Relaxed structures: P63/mmc Re(10-10) on I4/mmm Sr3Ti2O7(001)

6 cells of Re(10-10) on 5 of Sr3Ti2O7(001), with [1-210] along [1-10]; the film is strained by +3.2% and +0.1% in the plane and −0.7% along its normal. The learned potential PET-MAD placed the film on the substrate, for up to three pairs of terminations. DFT then relaxed up to 6 Å on each side of the interface, with the rest of the substrate held and the rest of the film rigid, and the same atoms of each slab alone.

The interface (O70Re60Sr30Ti20), relaxed in r2SCAN+rVV10:
180
Lattice="3.896 3.896 0 -11.6881 7.7921 0 0 0 44.8" pbc="T T F"
O -3.9 3.893 7.234
O -0.004 3.893 7.234
O 3.892 3.893 7.234
O -7.796 7.789 7.234
O -3.9 7.789 7.234
Sr -1.94 1.952 7.434
Sr -5.836 5.848 7.434
Sr -1.94 5.848 7.434
Sr -9.732 9.744 7.434
Sr -5.836 9.744 7.434
Ti -3.891 3.898 9.143
Ti 0.005 3.898 9.143
Ti -11.683 7.794 9.143
Ti -7.787 7.794 9.143
Ti -3.891 7.794 9.143
O -0.001 1.946 9.182
O -1.949 3.894 9.182
O 1.947 3.894 9.182
O -7.793 5.842 9.182
O -3.897 5.842 9.182
O -0.001 5.842 9.182
O -9.741 7.79 9.182
O -5.845 7.79 9.182
O -1.949 7.79 9.182
O -7.793 9.738 9.182
Sr -1.943 1.949 11.165
O -3.898 3.894 11.15
O -0.002 3.894 11.15
O 3.894 3.894 11.15
Sr -5.839 5.845 11.165
Sr -1.943 5.845 11.165
O -7.794 7.79 11.15
O -3.898 7.79 11.15
Sr -9.735 9.741 11.165
Sr -5.839 9.741 11.165
Ti 0 0 13.119
O 0 1.948 13.09
O -5.844 3.896 13.09
Ti -3.896 3.896 13.119
O -1.948 3.896 13.09
Ti 0 3.896 13.119
O 1.948 3.896 13.09
O -7.792 5.844 13.09
O -3.896 5.844 13.09
O 0 5.844 13.09
O -9.74 7.792 13.09
Ti -7.792 7.792 13.119
O -5.844 7.792 13.09
Ti -3.896 7.792 13.119
O -7.792 9.74 13.09
Sr -1.948 1.948 14.888
Sr 1.948 1.948 14.888
Sr -5.844 5.844 14.888
Sr -1.948 5.844 14.888
Sr -5.844 9.74 14.888
O 0 0 15.076
O -3.896 3.896 15.076
O 0 3.896 15.076
O -7.792 7.792 15.076
O -3.896 7.792 15.076
O -1.948 1.948 17.363
O 1.948 1.948 17.363
O -5.844 5.844 17.363
O -1.948 5.844 17.363
O -5.844 9.74 17.363
Sr 0 0 17.551
Sr -3.896 3.896 17.551
Sr 0 3.896 17.551
Sr -7.792 7.792 17.551
Sr -3.896 7.792 17.551
Ti -1.948 1.948 19.32
O 0 1.948 19.349
Ti 1.948 1.948 19.32
O -5.844 3.896 19.349
O -1.948 3.896 19.349
O 1.948 3.896 19.349
O -7.792 5.844 19.349
Ti -5.844 5.844 19.32
O -3.896 5.844 19.349
Ti -1.948 5.844 19.32
O 0 5.844 19.349
O -9.74 7.792 19.349
O -5.844 7.792 19.349
O -7.792 9.74 19.349
Ti -5.844 9.74 19.32
O -5.843 9.74 21.24
Sr -0.018 0.019 21.272
O 1.861 2.035 21.333
Sr -3.862 3.863 21.306
Sr -0.032 3.929 21.306
O -5.755 5.756 21.333
Sr -7.791 7.792 21.265
Sr -3.877 7.773 21.272
O -1.896 1.899 21.356
O -1.998 5.894 21.356
Ti 1.946 1.953 23.173
O -1.947 3.896 23.183
O -7.757 5.839 23.171
Ti -5.838 5.839 23.174
O 0.002 5.844 23.181
O -9.743 7.826 23.172
O -5.837 7.759 23.172
O -7.824 9.745 23.17
Ti -5.843 9.74 23.223
Ti -1.99 1.992 23.341
Ti -1.902 5.8 23.341
O -5.85 3.901 23.449
O 1.958 3.891 23.448
O 0.007 1.94 23.45
O -3.9 5.853 23.451
Sr -7.79 7.792 24.995
Sr -3.975 7.874 24.979
O -5.844 9.74 25.015
Sr -7.71 11.608 24.98
Sr 0.118 3.782 25.166
Sr -4.008 4.01 25.166
O -2.231 2.232 25.341
O -1.658 5.559 25.341
O -6.015 6.013 25.446
O -9.562 9.573 25.446
Re -2.457 2.457 27.401
Re -1.428 5.335 27.401
Re -6.155 6.155 27.362
Re -9.418 9.432 27.363
Re -4.275 8.162 27.905
Re -7.399 11.316 27.905
Re -8.741 6.822 28.345
Re -6.827 8.761 28.345
Re -0.209 2.209 28.354
Re 1.702 4.107 28.352
Re -3.674 5.583 28.354
Re -1.686 7.581 28.352
Re -1.94 3.897 29.771
Re 0.007 5.845 29.773
Re -7.118 5.245 29.992
Re -5.238 7.129 29.992
Re -10.331 8.457 29.991
Re -8.45 10.34 29.992
Re -1.281 1.29 30.686
Re 0.604 3.303 30.714
Re -4.483 4.489 30.714
Re -2.599 6.504 30.686
Re -7.784 7.793 30.706
Re -5.836 9.74 30.712
Re -2.909 2.916 32.22
Re -0.973 4.879 32.22
Re -6.16 6.167 32.321
Re -4.208 8.113 32.296
Re -9.412 9.421 32.321
Re -7.467 11.37 32.295
Re -0.316 2.272 33.055
Re 1.632 4.22 33.055
Re -3.563 5.518 33.055
Re -8.758 6.817 33.055
Re -1.615 7.466 33.055
Re -6.81 8.765 33.055
Re -1.94 3.898 34.652
Re -7.135 5.196 34.652
Re 0.008 5.846 34.652
Re -5.187 7.144 34.652
Re -10.382 8.443 34.652
Re -8.434 10.391 34.652
Re -1.287 1.301 35.441
Re 0.661 3.249 35.441
Re -4.534 4.547 35.441
Re -2.586 6.495 35.441
Re -7.78 7.794 35.441
Re -5.832 9.742 35.441
Re -2.911 2.926 37.018
Re -0.963 4.875 37.018
Re -6.158 6.173 37.018
Re -4.21 8.121 37.018
Re -9.404 9.42 37.018
Re -7.456 11.368 37.018
Re -0.321 2.273 37.63
Re 1.627 4.221 37.63
Re -3.568 5.52 37.63
Re -8.763 6.819 37.63
Re -1.62 7.468 37.63
Re -6.815 8.767 37.63

The strained slab of P63/mmc Re(10-10) alone (Re60), relaxed in r2SCAN+rVV10:
60
Lattice="3.896 3.896 0 -11.6881 7.7921 0 0 0 23.04" pbc="T T F"
Re -2.905 2.92 6.548
Re -0.957 4.868 6.548
Re -6.152 6.167 6.548
Re -4.204 8.115 6.548
Re -9.399 9.414 6.548
Re -7.451 11.362 6.548
Re -0.306 2.273 7.188
Re 1.642 4.221 7.188
Re -3.553 5.519 7.188
Re -8.748 6.818 7.188
Re -1.605 7.467 7.188
Re -6.8 8.766 7.188
Re -1.929 3.896 8.771
Re -7.124 5.195 8.771
Re 0.019 5.844 8.771
Re -5.176 7.143 8.771
Re -10.371 8.442 8.771
Re -8.423 10.39 8.771
Re -1.281 1.299 9.522
Re 0.667 3.247 9.522
Re -4.527 4.545 9.522
Re -2.579 6.493 9.522
Re -7.774 7.792 9.522
Re -5.826 9.74 9.522
Re -2.904 2.922 11.135
Re -0.956 4.87 11.135
Re -6.151 6.168 11.135
Re -4.203 8.116 11.135
Re -9.398 9.415 11.135
Re -7.45 11.363 11.135
Re -0.306 2.271 11.902
Re 1.642 4.218 11.902
Re -3.553 5.517 11.902
Re -8.748 6.816 11.902
Re -1.605 7.465 11.902
Re -6.8 8.764 11.902
Re -1.93 3.897 13.499
Re -7.125 5.195 13.499
Re 0.018 5.845 13.499
Re -5.177 7.143 13.499
Re -10.372 8.442 13.499
Re -8.424 10.39 13.499
Re -1.277 1.3 14.287
Re 0.671 3.248 14.287
Re -4.524 4.546 14.287
Re -2.575 6.494 14.287
Re -7.77 7.793 14.287
Re -5.822 9.741 14.287
Re -2.901 2.925 15.864
Re -0.953 4.873 15.864
Re -6.147 6.172 15.864
Re -4.199 8.12 15.864
Re -9.394 9.419 15.864
Re -7.446 11.367 15.864
Re -0.311 2.272 16.477
Re 1.637 4.22 16.477
Re -3.558 5.519 16.477
Re -8.753 6.818 16.477
Re -1.61 7.467 16.477
Re -6.805 8.765 16.477
